Relaxed structures: V on Si(110)

The contact is strained to fit the semiconductor's face, in one or more orientations, and the learned potential PET-MAD chose the terminations. DFT then relaxed each cell, with the semiconductor's middle held.

A periodic cell with two interfaces (Si104V78), relaxed in r2SCAN:
182
Lattice="3.8464 5.4397 0 -11.5393 5.4397 0 3.835 -2.6417 35.7317" pbc="T T T"
Si -5.77 2.72 0
Si -1.923 2.72 0
Si 1.923 2.72 0
Si -7.693 4.08 0
Si -3.846 4.08 0
Si 0 4.08 0
Si -5.77 8.159 0
Si -7.693 9.519 0
Si 0 0 1.923
Si -1.923 1.36 1.923
Si -7.693 5.44 1.923
Si -3.846 5.44 1.923
Si 0 5.44 1.923
Si -9.616 6.8 1.923
Si -5.77 6.8 1.923
Si -1.923 6.8 1.923
Si -5.77 2.72 3.846
Si -1.923 2.72 3.846
Si 1.923 2.72 3.846
Si -7.693 4.08 3.846
Si -3.846 4.08 3.846
Si 0 4.08 3.846
Si -5.77 8.159 3.846
Si -7.693 9.519 3.846
Si -3.888 5.452 5.705
Si -9.586 6.783 5.722
Si 0.009 0.024 5.785
Si -1.916 1.365 5.788
Si -7.669 5.429 5.754
Si 0.014 5.457 5.803
Si -5.78 6.822 5.771
Si -1.938 6.77 5.807
Si -3.911 4.016 7.515
Si 1.954 2.762 7.56
Si -7.655 4.033 7.646
Si -1.937 2.78 7.675
Si 0.021 4.077 7.73
Si 3.847 4.156 7.742
Si -5.802 8.207 7.687
Si -5.802 2.603 7.805
Si 2.036 1.383 9.413
Si -3.974 5.37 9.386
Si -7.646 5.439 9.512
Si -5.763 6.848 9.618
Si 0.425 -0.322 9.876
Si -2.277 7.065 10.04
Si -1.909 2.755 10.051
Si 0.148 4.039 10.146
Si -6.281 8.65 11.219
V 0.421 1.799 11.258
Si -7.614 3.894 11.297
V -2.702 4.88 11.296
Si 2.764 2.534 11.43
Si -5.145 4.572 11.406
Si -1.881 1.008 11.507
Si -0.505 5.897 11.521
V -6.74 6.358 12.124
V -4.277 7.037 12.126
V 3.865 4.977 12.325
V 1.398 4.322 12.403
V -1.829 7.76 12.354
V -0.934 3.595 12.507
Si -9.124 5.759 12.7
Si -3.266 3.012 12.881
V -5.474 8.855 13.541
V 3.696 2.735 13.65
V -6.913 4.215 13.59
V 1.188 2.165 13.697
V -4.55 4.931 13.745
V -2.116 5.532 13.686
V -1.178 1.447 13.804
V 0.283 6.175 13.793
V 0.981 -0.167 14.862
V -4.824 2.6 14.932
V 2.429 4.601 14.949
V -5.736 6.67 14.86
V -3.372 7.357 14.869
V 0.031 3.939 15.034
V -8.123 5.968 14.953
V -2.377 3.287 15.16
V 4.56 2.987 16.105
V -8.433 3.693 16.15
V -0.288 1.639 16.244
V 2.127 2.346 16.185
V -6.066 4.386 16.158
V -3.687 5.096 16.237
V -1.285 5.745 16.216
V -2.7 0.948 16.299
V 1.812 0.048 17.422
V 3.277 4.795 17.449
V -4.001 2.755 17.492
V -1.587 3.439 17.545
V 0.865 4.117 17.513
V -7.33 6.189 17.451
V -4.92 6.864 17.465
V -2.535 7.531 17.465
V -1.871 1.157 18.749
V 0.558 1.847 18.727
V 2.98 2.535 18.703
V -7.622 3.887 18.678
V -5.223 4.556 18.745
V -6.172 8.646 18.704
V -2.857 5.221 18.77
V -0.462 5.905 18.75
V 0.272 -0.431 19.933
V 2.641 0.256 19.992
V -5.532 2.221 19.995
V -0.762 3.628 20.021
V 1.696 4.299 19.973
V -6.501 6.39 19.969
V -3.173 2.94 20.099
V -4.068 7.014 20.062
V -6.841 4.044 21.05
V -1.047 1.391 21.217
V 3.836 2.705 21.244
V 0.395 6.075 21.242
V 1.408 2.072 21.284
V -4.386 4.701 21.342
V -2.033 5.359 21.298
V -5.355 8.849 21.258
V 2.61 4.494 22.332
V 1.124 -0.183 22.441
V 3.513 0.46 22.546
V 0.216 3.946 22.547
V -5.625 6.604 22.505
V -4.58 2.364 22.643
V -3.196 7.219 22.593
V -2.195 3.13 22.734
Si -6.017 4.262 23.253
Si -0.148 1.701 23.516
Si -2.578 0.766 23.561
Si -1.379 5.496 23.709
V 4.796 3.078 23.901
V -8.293 3.737 23.852
V 2.311 2.529 23.952
V -3.788 4.749 24.098
Si 3.28 4.99 24.585
Si 1.935 0.257 24.676
Si -4.59 6.901 24.729
Si 4.413 0.779 24.759
V -5.947 2.327 24.772
Si -0.04 3.493 25.087
Si -3.563 2.426 25.181
V -1.518 1.461 25.843
Si -2.121 4.272 25.927
Si -5.709 4.642 25.898
Si 3.714 2.72 26.239
Si 1.878 -1.386 26.313
Si 1.85 4.214 26.3
Si -3.762 8.372 26.429
Si -3.815 1.561 27.778
Si -0.03 1.569 27.885
Si -1.859 5.517 27.947
Si 1.812 0.116 28.118
Si 3.828 1.352 28.122
Si -5.738 5.507 28.096
Si 1.885 5.611 28.174
Si -3.803 6.841 28.18
Si -3.811 2.78 29.871
Si -0.036 2.778 29.918
Si -1.908 4.189 29.927
Si 1.898 -1.29 29.987
Si 3.822 2.795 29.977
Si -5.736 4.129 29.982
Si 1.888 4.136 29.999
Si -3.841 8.264 30.019
Si 1.912 0.078 31.885
Si -3.858 1.438 31.885
Si -0.011 1.438 31.885
Si 3.835 1.438 31.885
Si -5.781 5.518 31.885
Si -1.935 5.518 31.885
Si 1.912 5.518 31.885
Si -3.858 6.878 31.885
Si 1.912 -1.282 33.809
Si -3.858 2.798 33.809
Si -0.011 2.798 33.809
Si 3.835 2.798 33.809
Si -5.781 4.158 33.809
Si -1.935 4.158 33.809
Si 1.912 4.158 33.809
Si -3.858 8.238 33.809

A periodic cell with two interfaces (Si120V83), relaxed in r2SCAN:
203
Lattice="7.6929 5.4397 0 -7.6929 5.4397 0 -1.2715 -1.7773 41.6832" pbc="T T T"
Si -1.923 2.72 0
Si 1.923 2.72 0
Si -3.846 4.08 0
Si 0 4.08 0
Si 3.846 4.08 0
Si -1.923 8.159 0
Si 1.923 8.159 0
Si 0 9.519 0
Si 0 0 1.923
Si -1.923 1.36 1.923
Si 1.923 1.36 1.923
Si -3.846 5.44 1.923
Si 0 5.44 1.923
Si 3.846 5.44 1.923
Si -1.923 6.8 1.923
Si 1.923 6.8 1.923
Si -1.923 2.72 3.846
Si 1.923 2.72 3.846
Si -3.846 4.08 3.846
Si 0 4.08 3.846
Si 3.846 4.08 3.846
Si -1.923 8.159 3.846
Si 1.923 8.159 3.846
Si 0 9.519 3.846
Si -0.003 -0.002 5.79
Si -1.928 1.359 5.789
Si 1.924 1.36 5.781
Si -3.843 5.44 5.768
Si -0.006 5.435 5.763
Si 3.839 5.436 5.782
Si -1.923 6.802 5.762
Si 1.913 6.797 5.768
Si -1.924 2.703 7.736
Si 1.915 2.712 7.717
Si -3.852 4.061 7.676
Si -0.005 4.065 7.677
Si 3.844 4.081 7.717
Si -1.93 8.168 7.678
Si 1.916 8.172 7.677
Si -0.011 9.53 7.736
Si 0.022 5.484 9.537
Si -1.96 6.745 9.537
Si 1.906 1.332 9.643
Si -3.877 5.423 9.583
Si 3.847 5.457 9.645
Si 1.937 6.807 9.581
Si -0.036 -0.031 9.72
Si -1.905 1.381 9.718
Si -1.856 2.913 11.541
Si -3.882 4.101 11.511
Si 0.099 4.252 11.5
Si -2.042 7.975 11.502
Si 1.939 8.123 11.513
Si -0.085 9.314 11.543
Si 1.806 2.629 11.59
Si 3.942 4.157 11.59
Si 1.288 1.285 13.735
V 2.869 3.393 13.718
Si -3.842 4.859 13.737
Si 0.405 5.143 13.714
Si 4.455 5.497 13.736
Si -2.357 7.079 13.713
Si 1.888 7.361 13.738
Si -1.28 2.849 13.842
Si -0.678 9.373 13.841
V -0.976 0.672 14.936
V -3.557 2.42 14.858
V -6.091 4.362 14.855
V -1.769 4.944 15.097
V -0.186 7.275 15.097
V 2.445 5.422 15.192
V -4.397 6.798 15.193
V 0.762 3.147 15.271
V 4.976 3.634 15.272
V -1.454 2.753 16.444
V -3.992 4.574 16.369
V 2.041 7.645 16.37
V -0.498 9.474 16.44
V 1.155 0.961 16.48
V 0.291 5.215 16.549
V 4.59 5.823 16.482
V -2.241 7.006 16.551
V 2.871 3.394 16.701
V -3.553 2.482 17.832
V -6.088 4.305 17.824
V -0.964 0.682 17.864
V -1.86 4.891 17.944
V -0.093 7.33 17.938
V 0.689 3.083 18.024
V 5.068 3.713 18.024
V 2.443 5.56 18.009
V -4.383 6.671 18.006
V 1.169 0.971 19.406
V -1.419 2.794 19.395
V -3.976 4.592 19.365
V 0.3 5.221 19.444
V 4.604 5.841 19.405
V -2.235 7.016 19.439
V 2.029 7.641 19.365
V -0.507 9.452 19.385
V 2.883 3.41 19.469
V -6.096 4.309 20.839
V -1.831 4.902 20.836
V -0.088 7.344 20.833
V -0.954 0.7 20.881
V -3.525 2.505 20.86
V 0.73 3.104 20.885
V 5.041 3.734 20.857
V 2.473 5.547 20.882
V -4.398 6.715 20.86
V -2.241 7.04 22.247
V 1.151 0.998 22.334
V 2.878 3.433 22.277
V -3.961 4.608 22.313
V 0.342 5.229 22.273
V 2.062 7.657 22.324
V -0.525 9.478 22.312
V -1.386 2.809 22.354
V 4.62 5.858 22.353
V 5.028 3.784 23.703
V -1.798 4.894 23.701
V -4.423 6.74 23.686
V -0.043 7.37 23.685
V 0.738 3.124 23.771
V -6.083 4.331 23.846
V 2.505 5.564 23.765
V -0.958 0.71 23.888
V -3.493 2.532 23.879
V -2.222 7.065 25.004
V 2.889 3.454 25.155
V -3.942 4.633 25.227
V 0.357 5.245 25.158
V -0.506 9.498 25.227
V 1.145 0.984 25.267
V -1.393 2.813 25.339
V 4.64 5.886 25.336
V 2.102 7.704 25.262
V -4.324 6.829 26.429
V -0.114 7.318 26.433
V 5.047 3.666 26.51
V -1.796 5.042 26.511
V 0.835 3.189 26.606
V 2.421 5.518 26.607
V -3.49 2.603 26.848
V -6.067 4.352 26.771
V -0.947 0.664 26.851
Si 1.334 1.095 27.859
Si 1.925 7.612 27.86
Si -1.239 3.104 27.963
Si 3.008 3.383 27.985
Si -3.806 4.968 27.968
Si 0.246 5.322 27.985
Si 4.495 5.605 27.963
V -2.222 7.072 27.981
Si -0.638 9.18 27.969
Si -3.293 6.305 30.105
Si -1.156 7.833 30.106
Si -3.16 0.922 30.186
Si 0.733 1.149 30.153
Si -5.184 2.111 30.156
Si -1.289 2.339 30.184
Si 2.691 2.486 30.194
Si 0.554 6.213 30.196
Si -5.137 3.644 31.974
Si -3.196 5.005 32.048
Si -7.008 5.054 31.972
Si -1.255 9.131 32.049
Si -1.286 3.658 32.111
Si 4.528 5.038 32.11
Si 2.612 3.718 32.156
Si 0.63 4.977 32.156
Si 0.662 0.934 33.952
Si -3.191 0.963 34.012
Si -5.118 2.32 33.953
Si -1.265 2.29 34.012
Si 2.582 2.294 34.011
Si -3.192 6.382 33.972
Si 0.656 6.399 34.012
Si -1.263 7.75 33.972
Si -5.114 3.665 35.897
Si -1.262 3.666 35.919
Si 2.575 3.661 35.924
Si -7.039 5.024 35.896
Si -3.187 5.026 35.904
Si 0.658 5.027 35.923
Si 4.495 5.022 35.917
Si -1.272 9.103 35.906
Si -3.195 0.943 37.837
Si 0.652 0.943 37.837
Si -5.118 2.303 37.837
Si -1.272 2.303 37.837
Si 2.575 2.303 37.837
Si -3.195 6.382 37.837
Si 0.652 6.382 37.837
Si -1.272 7.742 37.837
Si -5.118 3.662 39.76
Si -1.272 3.662 39.76
Si 2.575 3.662 39.76
Si -7.041 5.022 39.76
Si -3.195 5.022 39.76
Si 0.652 5.022 39.76
Si 4.498 5.022 39.76
Si -1.272 9.102 39.76
